Relaxed surfaces of Ti6N3O2 (C2/m)

Miller indices refer to the conventional cell with roughly a = 5.2 Å, b = 9.0 Å, c = 5.2 Å, beta = 109.5°. A slab's termination, or an adsorbate's site, needn't be the most stable one. Unless it was free, the lattice is the bulk crystal's, which may come from another functional.

A (131) slab with NTi6O4 beyond the crystal's formula (28 N, 22 O and 60 Ti atoms), relaxed in r2SCAN:
110
Lattice="8.4551 0 0 -4.0794 12.691 0 0 0 27.3836" pbc="T T F"
O 0.058 3.167 9.269
N 2.189 5.274 9.292
O 6.4 5.316 9.329
N -2.009 9.531 9.328
N 0.135 11.62 9.311
O 4.328 11.666 9.341
O 2.104 1.099 9.353
N 6.307 1.123 9.41
O 0.098 7.433 9.385
N 4.279 7.467 9.421
Ti -1.938 11.626 9.545
Ti 4.243 0.961 9.599
Ti -0.082 1.064 9.601
Ti 6.454 3.199 9.628
Ti 2.088 3.268 9.59
Ti 0.118 5.33 9.582
Ti 4.245 5.395 9.566
Ti 2.227 7.287 9.59
Ti -2.11 7.469 9.589
Ti -0.019 9.599 9.567
Ti 4.446 9.553 9.601
Ti 2.178 11.754 9.557
Ti 0.05 3.186 11.518
Ti 2.153 5.276 11.501
Ti -1.973 9.549 11.535
Ti 0.103 11.62 11.51
Ti 6.382 1.01 11.557
N -0.001 1.081 11.585
Ti 2.09 1.083 11.585
O 4.256 1.083 11.644
O 6.327 3.13 11.643
N 2.133 3.166 11.587
Ti 4.194 3.239 11.636
N 4.29 5.299 11.577
Ti 6.426 5.297 11.574
N -2.039 7.434 11.584
Ti 0.047 7.418 11.593
O 2.22 7.437 11.631
Ti 4.353 7.365 11.559
N 0.104 9.508 11.578
O 4.301 9.489 11.622
Ti 2.153 9.589 11.646
N 2.24 11.638 11.572
Ti 4.374 11.652 11.574
Ti 0.069 0.984 13.601
Ti 4.346 5.224 13.643
Ti -1.978 7.327 13.613
Ti 2.306 11.566 13.645
N 2.138 1.04 13.692
O 0.047 3.136 13.69
Ti 2.209 3.116 13.651
N 4.281 3.16 13.702
Ti 6.347 3.205 13.739
Ti 0.03 5.305 13.73
O 2.19 5.29 13.678
N 6.412 5.263 13.681
N 0.099 7.385 13.692
O -1.992 9.48 13.706
Ti 0.167 9.465 13.653
N 2.24 9.507 13.702
Ti 4.306 9.546 13.741
O 0.151 11.634 13.694
N 4.371 11.61 13.682
Ti -2.011 11.654 13.733
Ti 4.207 1.095 13.782
Ti 2.176 7.444 13.77
O 0.021 0.996 15.74
Ti 6.5 5.181 15.738
Ti 4.458 11.531 15.748
O 2.325 11.64 15.74
Ti 2.187 0.996 15.799
N 4.277 0.998 15.798
Ti 6.35 1.069 15.827
Ti 4.279 3.118 15.809
N 6.412 3.132 15.812
Ti 2.171 5.222 15.848
N 0.094 5.262 15.806
O 4.351 5.281 15.762
O -2.022 7.333 15.752
N 2.237 7.336 15.8
Ti 0.15 7.352 15.79
Ti 4.3 7.405 15.825
Ti 2.227 9.473 15.81
N 4.363 9.471 15.806
N -1.935 11.604 15.796
Ti 0.095 3.15 15.873
Ti -1.955 9.494 15.883
Ti 0.148 11.584 15.866
Ti 4.359 1.015 17.783
Ti 0.034 1.119 17.785
Ti 6.475 3.017 17.827
Ti 2.136 3.144 17.838
Ti 0.216 5.171 17.816
Ti 4.206 5.217 17.783
Ti 2.307 7.301 17.794
Ti -2.03 7.484 17.794
Ti 0.08 9.44 17.801
Ti 4.408 9.376 17.818
Ti -1.891 11.502 17.794
Ti 2.199 11.571 17.755
O 2.173 0.98 18.03
N 6.425 0.957 17.974
O 4.324 3.105 18.043
O 0.1 7.337 17.999
N 4.373 7.303 17.963
N 0.062 3.15 18.073
N 2.207 5.239 18.056
N -1.992 9.496 18.092
O 2.252 9.455 18.055
O 0.139 11.603 18.115

A (131) slab (15 N, 10 O and 30 Ti atoms), relaxed in r2SCAN:
55
Lattice="6.6653 0 0 2.5874 8.0494 0 0 0 23.2441" pbc="T T F"
N 2.319 3.687 7.237
N 3.641 1 7.257
O 6.283 2.355 7.302
N 7.53 6.346 7.349
O 3.554 7.694 7.279
Ti 5.571 0.276 7.517
Ti 1.674 1.703 7.482
Ti 4.189 2.917 7.494
Ti 7.069 4.327 7.524
Ti 2.82 5.68 7.493
Ti 5.603 7.15 7.532
Ti 2.301 3.666 9.436
N 5.637 0.33 9.51
Ti 3.65 1.038 9.466
Ti 6.28 2.319 9.521
N 4.308 3.004 9.508
N 2.939 5.7 9.505
Ti 7.656 6.389 9.484
Ti 3.581 7.73 9.511
O 6.932 4.385 9.567
Ti 4.864 4.977 9.573
O 5.618 6.994 9.553
Ti 5.752 0.364 11.54
O 3.697 1.003 11.633
N 6.33 2.354 11.622
Ti 4.369 3.054 11.585
O 2.297 3.705 11.611
N 4.967 5.042 11.63
Ti 3.027 5.734 11.575
N 3.616 7.715 11.615
Ti 1.625 1.654 11.659
Ti 6.908 4.344 11.704
Ti 5.556 7.023 11.669
O 5.728 0.323 13.677
N 1.687 1.704 13.736
Ti 6.38 2.389 13.723
N 7.023 4.378 13.734
Ti 5.001 5.028 13.733
O 2.964 5.763 13.691
N 5.643 7.058 13.739
Ti 3.718 7.78 13.671
Ti 3.693 1.042 13.809
Ti 2.345 3.67 13.779
Ti 7.592 6.369 13.76
Ti 5.591 0.381 15.72
Ti 1.806 1.791 15.75
Ti 7.089 4.432 15.727
Ti 2.979 5.607 15.712
Ti 4.321 3.005 15.762
Ti 5.762 7.077 15.751
O 6.377 2.353 15.942
N 7.717 6.412 15.895
N 3.676 1.021 16.007
N 2.354 3.708 15.987
O 5.028 5.064 15.965

A (131) slab with N2Ti12O4 beyond the crystal's formula (26 N, 20 O and 60 Ti atoms), relaxed in r2SCAN:
106
Lattice="8.4551 0 0 -4.0794 12.691 0 0 0 23.2441" pbc="T T F"
N 0.038 3.205 7.235
O 2.135 1.073 7.315
O 6.361 5.272 7.255
O 0.117 7.4 7.274
N 4.265 7.459 7.304
N -2.005 9.508 7.279
N 0.146 11.563 7.27
O 4.338 11.623 7.32
N 6.312 1.079 7.352
Ti 4.251 0.89 7.537
Ti -0.068 1.117 7.516
Ti 6.5 3.144 7.51
Ti 2.016 3.157 7.503
Ti 4.352 5.434 7.533
Ti -2.072 7.441 7.511
Ti 2.182 7.394 7.546
Ti -0.023 9.545 7.523
Ti -1.938 11.586 7.525
Ti 2.199 11.712 7.508
Ti -0.045 5.29 7.56
Ti 4.474 9.48 7.555
Ti 6.376 0.999 9.493
N 0 1.063 9.512
Ti 2.096 1.069 9.532
O 6.337 3.129 9.54
Ti 0.069 3.163 9.451
N 2.148 3.155 9.505
Ti 2.185 5.265 9.468
N 4.296 5.297 9.52
Ti 6.411 5.262 9.507
Ti 0.113 7.42 9.49
Ti 4.36 7.389 9.473
Ti -1.987 9.513 9.499
N 0.096 9.514 9.549
Ti 0.128 11.609 9.458
N 2.248 11.613 9.513
Ti 4.363 11.646 9.528
O 4.256 1.086 9.572
Ti 4.181 3.244 9.553
O 2.246 7.427 9.585
O 4.319 9.51 9.577
Ti 2.153 9.551 9.596
Ti 0.062 0.986 11.547
N 2.138 1.04 11.622
O 0.039 3.141 11.616
Ti 2.196 3.11 11.557
N 4.271 3.18 11.617
Ti 0.039 5.332 11.622
O 2.189 5.269 11.617
Ti 4.354 5.268 11.553
N 6.421 5.267 11.594
Ti -1.948 7.354 11.572
N 0.099 7.385 11.622
Ti 0.158 9.439 11.622
O -1.992 9.501 11.627
O 0.159 11.629 11.628
Ti 2.313 11.567 11.578
N 4.382 11.59 11.627
Ti 4.215 1.093 11.697
Ti 6.34 3.203 11.666
Ti 2.146 7.416 11.672
N 2.231 9.504 11.65
Ti 4.298 9.502 11.691
Ti -1.999 11.66 11.687
Ti 6.499 5.219 13.649
O 0.021 0.993 13.672
Ti 2.181 1.01 13.712
N 4.277 1.017 13.733
Ti 4.29 3.124 13.716
N 6.404 3.157 13.731
N 0.102 5.256 13.695
Ti 2.184 5.257 13.745
O 4.333 5.26 13.667
O -2.048 7.343 13.659
Ti 2.242 9.508 13.737
N 4.356 9.474 13.724
Ti 4.471 11.527 13.691
N -1.95 11.615 13.739
O 2.316 11.641 13.704
Ti 6.356 1.081 13.751
Ti 0.07 3.161 13.786
Ti 0.084 7.35 13.754
Ti 4.292 7.381 13.771
Ti -1.988 9.505 13.776
Ti 0.128 11.608 13.793
Ti 4.345 0.962 15.728
Ti 0.026 1.189 15.707
Ti 6.454 3.058 15.736
Ti 2.136 3.184 15.719
Ti 0.22 5.225 15.721
Ti 4.179 5.29 15.689
Ti 2.269 7.329 15.733
Ti -1.985 7.376 15.698
Ti 4.3 9.337 15.711
Ti 0.242 9.481 15.685
Ti -1.818 11.613 15.741
Ti 2.153 11.626 15.734
O 2.142 1.007 15.93
N 6.42 1.001 15.892
O 4.315 3.147 15.924
N 4.387 7.311 15.941
N 0.052 3.207 15.975
N 2.202 5.262 15.965
O 0.081 7.37 15.97
O 2.292 9.498 15.989
N 0.16 11.565 16.009

A (131) slab with NTi6O2 beyond the crystal's formula (28 N, 20 O and 60 Ti atoms), relaxed in r2SCAN:
108
Lattice="8.4551 0 0 -4.0794 12.691 0 0 0 23.2441" pbc="T T F"
N 2.166 5.282 7.233
N 0.12 11.61 7.229
O 2.139 1.115 7.301
N 6.317 1.105 7.349
N 0.022 3.178 7.26
O 6.355 5.278 7.268
O 0.046 7.474 7.261
N 4.289 7.464 7.326
O 4.357 11.637 7.257
Ti 4.258 0.936 7.517
Ti -0.07 1.109 7.521
Ti 6.478 3.183 7.53
Ti 2.013 3.263 7.493
Ti 0.092 5.267 7.463
Ti 4.215 5.406 7.474
Ti 2.202 7.307 7.523
Ti 4.411 9.54 7.548
Ti 0.041 9.582 7.521
Ti -1.947 11.727 7.522
Ti 2.187 11.732 7.499
Ti -2.086 7.351 7.554
Ti 2.144 5.276 9.436
Ti 0.103 11.61 9.436
Ti 6.392 1.014 9.489
N -0.005 1.09 9.517
Ti 2.083 1.059 9.521
O 6.337 3.137 9.55
Ti 0.064 3.216 9.463
N 2.141 3.157 9.499
N 4.274 5.291 9.495
Ti 6.4 5.292 9.517
N -2.041 7.407 9.543
Ti 4.353 7.371 9.469
Ti 0.034 7.46 9.491
Ti -1.987 9.524 9.496
N 0.095 9.522 9.531
N 2.245 11.639 9.51
Ti 4.39 11.631 9.5
O 4.26 1.09 9.56
Ti 4.187 3.241 9.579
O 2.212 7.423 9.562
O 4.298 9.48 9.555
Ti 2.158 9.579 9.556
Ti 0.069 0.977 11.54
N 2.138 1.04 11.622
O 0.045 3.131 11.634
Ti 2.202 3.116 11.58
N 4.279 3.167 11.632
Ti 4.336 5.228 11.577
O 2.185 5.295 11.599
N 6.41 5.266 11.622
Ti -1.97 7.326 11.553
N 0.099 7.385 11.622
O -1.987 9.475 11.645
Ti 0.165 9.459 11.586
N 2.242 9.505 11.622
O 0.153 11.639 11.61
Ti 2.308 11.565 11.578
N 4.374 11.603 11.612
Ti 4.208 1.103 11.704
Ti 6.344 3.205 11.666
Ti 0.033 5.312 11.659
Ti 2.168 7.444 11.691
Ti 4.316 9.542 11.667
Ti -2.004 11.654 11.665
O 0.017 0.989 13.684
Ti 2.194 1.02 13.723
N 4.282 0.989 13.727
Ti 4.262 3.139 13.744
N 6.407 3.131 13.734
N 0.103 5.248 13.713
Ti 2.185 5.247 13.749
Ti 6.495 5.191 13.688
O 4.354 5.29 13.689
O -2.015 7.347 13.682
N 2.239 7.363 13.701
Ti 2.252 9.478 13.727
N 4.378 9.479 13.749
Ti 4.465 11.529 13.666
N -1.944 11.613 13.746
O 2.315 11.634 13.694
Ti 6.34 1.065 13.756
Ti 0.094 3.16 13.808
Ti 0.164 7.31 13.754
Ti 4.3 7.399 13.775
Ti -1.946 9.494 13.808
Ti 0.133 11.555 13.781
Ti 4.347 0.97 15.724
Ti 0.019 1.143 15.727
Ti 2.144 3.043 15.722
Ti 6.465 3.039 15.745
Ti 0.157 5.188 15.723
Ti 4.242 5.23 15.696
Ti 2.283 7.419 15.691
Ti -2.004 7.464 15.721
Ti 2.175 11.587 15.714
Ti 4.437 9.364 15.77
Ti 0.105 9.503 15.781
Ti -1.816 11.507 15.752
O 2.138 0.964 15.943
N 6.415 0.974 15.895
N 4.364 7.306 15.918
O 4.296 3.133 15.987
N 0.078 3.16 16.015
O 0.152 7.296 15.983
N -1.968 9.489 16.011
O 2.298 9.492 15.976
N 0.176 11.592 15.985

A (131) slab with N2Ti12O4 beyond the crystal's formula (14 N, 12 O and 36 Ti atoms), relaxed in r2SCAN:
62
Lattice="6.6653 0 0 2.5874 8.0494 0 0 0 25.359" pbc="T T F"
O 3.62 7.743 7.23
O 6.242 2.378 7.299
N 2.321 3.681 7.258
N 7.545 6.387 7.302
Ti 1.612 1.748 7.54
Ti 7.115 4.383 7.536
Ti 2.859 5.699 7.479
Ti 5.727 0.24 7.564
Ti 4.24 3.037 7.552
Ti 5.558 7.07 7.573
N 5.668 0.321 9.542
Ti 3.654 1.039 9.51
Ti 6.267 2.317 9.5
N 4.332 3.022 9.527
Ti 2.332 3.693 9.487
Ti 7.662 6.375 9.465
Ti 3.631 7.721 9.488
O 6.943 4.37 9.559
Ti 4.894 5.042 9.555
O 5.675 7.028 9.58
Ti 5.764 0.335 11.535
Ti 4.384 3.071 11.547
N 6.354 2.35 11.609
O 2.318 3.675 11.617
N 4.995 5.04 11.637
Ti 3.015 5.71 11.622
N 3.604 7.707 11.617
O 3.724 1.007 11.661
Ti 1.642 1.644 11.664
Ti 6.958 4.375 11.657
Ti 5.53 7.03 11.66
O 5.678 0.36 13.698
N 1.72 1.709 13.742
Ti 6.46 2.386 13.699
Ti 2.309 3.706 13.737
N 6.994 4.375 13.722
Ti 5.031 5.041 13.702
O 3.006 5.741 13.742
Ti 3.682 7.772 13.695
Ti 3.638 1.032 13.824
Ti 7.605 6.345 13.812
N 5.636 7.066 13.75
Ti 5.748 0.327 15.849
N 3.734 1.045 15.817
O 6.315 2.388 15.779
Ti 7.096 4.374 15.804
O 5.047 5.046 15.8
N 7.658 6.394 15.832
Ti 1.693 1.695 15.871
Ti 4.327 3.041 15.894
Ti 2.992 5.723 15.872
Ti 5.723 7.099 15.859
Ti 3.675 1.127 17.795
Ti 6.431 2.346 17.786
Ti 4.874 5.033 17.823
Ti 7.749 6.379 17.807
Ti 3.712 7.668 17.819
Ti 2.465 3.717 17.88
O 1.704 1.673 18.129
N 4.444 3.029 18.057
N 3.003 5.735 18.101
O 5.747 7.038 18.06

A (131) slab with Ti24O8 beyond the crystal's formula (6 N, 12 O and 36 Ti atoms), relaxed in r2SCAN:
54
Lattice="6.6653 0 0 2.5874 8.0494 0 0 0 25.359" pbc="T T F"
O 6.376 2.396 7.297
O 3.691 7.757 7.282
Ti 7.025 4.365 7.62
Ti 5.669 7.149 7.632
Ti 5.82 0.413 7.704
Ti 1.707 1.708 7.727
Ti 4.393 3.006 7.739
Ti 3.056 5.775 7.652
Ti 3.751 1.014 9.528
Ti 6.404 2.444 9.512
Ti 2.366 3.769 9.51
Ti 5.022 5.064 9.514
Ti 7.673 6.401 9.461
Ti 3.71 7.697 9.51
O 7.041 4.436 9.657
O 5.711 7.059 9.667
Ti 4.381 3.06 11.538
Ti 5.761 0.378 11.57
N 6.371 2.359 11.588
O 2.349 3.692 11.631
N 5.017 5.062 11.606
Ti 3.04 5.707 11.613
N 3.618 7.721 11.594
O 3.727 1.037 11.657
Ti 1.678 1.666 11.681
Ti 6.946 4.339 11.699
Ti 5.561 7.064 11.709
Ti 6.428 2.352 13.65
O 5.675 0.33 13.702
Ti 2.284 3.709 13.746
Ti 5.043 5.077 13.66
O 2.975 5.724 13.728
Ti 3.646 7.75 13.678
Ti 3.641 0.988 13.789
N 1.706 1.695 13.765
N 6.972 4.354 13.753
Ti 7.609 6.356 13.821
N 5.618 7.057 13.771
O 6.279 2.357 15.692
O 4.948 4.98 15.702
Ti 5.651 0.352 15.831
Ti 1.614 1.719 15.849
Ti 6.967 4.352 15.845
Ti 2.958 5.647 15.849
Ti 5.586 6.972 15.847
Ti 4.317 3.015 15.898
Ti 7.596 6.41 17.62
Ti 3.617 7.708 17.632
Ti 3.582 0.953 17.655
Ti 6.321 2.267 17.727
Ti 2.268 3.641 17.707
Ti 4.964 5.051 17.739
O 1.633 1.659 18.077
O 5.613 7.02 18.062
